FrAgZrF6 (P312)

This crystal was modelled from FrAgTiF6 (P312; itself a constructed crystal) by replacing Ti by Zr.

We optimised the atoms and lattice with plane-wave HSE06 in our DFT code, keeping the symmetry. For comparison we relaxed it with r2SCAN (our DFT code), the machine-learned potential PET-MAD-S 1.6 and r2SCAN+rVV10 (our DFT code).

Computing times, on virtual CPUs of a shared AMD EPYC server
Method | k-points | One run
HSE06 (our DFT code) | 5×5×4 | 71 s on 4 CPUs
r2SCAN (our DFT code) | 5×5×4 | 46 s on 1 CPU
r2SCAN+rVV10 (our DFT code) | 5×5×4 | 26 s on 1 CPU
HSEsol (our DFT code) | 3×3×3 | 85 s on 1 CPU
HSE06+BSE (VASP) | 6×6×5 | not given
PET-MAD-S 1.6 | n/a | under 1 s on 1 CPU
One run is the wall time to compute the 9-atom cell from scratch, at fixed geometry with those k-points, plus any analysis of its bands, orbitals and charges, which differs between methods. Semilocal runs correct the energies, forces and stresses of HSEsol (our DFT code) for a coarse k-mesh, and a single run's time leaves them out. The time of a method with +BSE in its name includes its semilocal bands and screening, but not the run whose gap it borrows.

The crystal is trigonal (P312). Its primitive cell in extended XYZ format, in Å:
9
Lattice="6.2452 0 0 -3.1226 5.4085 0 0 0 6.2793" pbc="T T T"
F 2.404 0.31 4.285
F 4.775 1.926 4.285
F 2.189 3.172 4.285
F 4.056 3.172 1.994
F 3.842 0.31 1.994
F 1.47 1.926 1.994
Zr 3.123 1.803 3.14
Ag 0 3.606 3.14
Fr 0 0 0

Fr has 6 F at 3.14 Å; Zr has 6 F at 2.01 Å; Ag has 6 F at 2.51 Å.

Property | Method and value
Band gap (eV) | HSE06 gives 5.42, r2SCAN gives 3.86, r2SCAN+rVV10 gives 3.73
Formation energy (eV/atom) | HSE06 gives −3.118, r2SCAN gives −3.182, PET-MAD-S 1.6 gives −3.190, r2SCAN+rVV10 gives −3.180
Volume per atom (Å³) | HSE06 gives 23.57, r2SCAN gives 22.86, PET-MAD-S 1.6 gives 22.66, r2SCAN+rVV10 gives 22.04
Bulk modulus (GPa) | PET-MAD-S 1.6 gives 25
Harmonic-mean electron mass (m_e) | HSE06 gives 0.656, r2SCAN gives 0.657, r2SCAN+rVV10 gives 0.629
Shear modulus (GPa) | PET-MAD-S 1.6 gives 6
Debye temperature from elasticity (K) | PET-MAD-S 1.6 gives 143
Highest TO phonon at Γ (cm⁻¹) | PET-MAD-S 1.6 gives 566

In HSE06 the gap is direct. Excitons were added by the Bethe-Salpeter equation (HSE06+BSE, in VASP), on r2SCAN bands moved rigidly to the gap of HSE06. In tests, such excitons' binding energies lay 10 to 90% above those of published calculations. The ions are held still. In a polar crystal their screening weakens the real binding, at times severalfold if it is well under 1 eV. In HSE06+BSE, the lowest direct exciton's binding energy is 3.37 eV. The binding energy counts from the smallest direct gap, and that exciton is dark or weak.

At 0 K, PBEsol in our DFT code finds no imaginary vibration at the zone centre.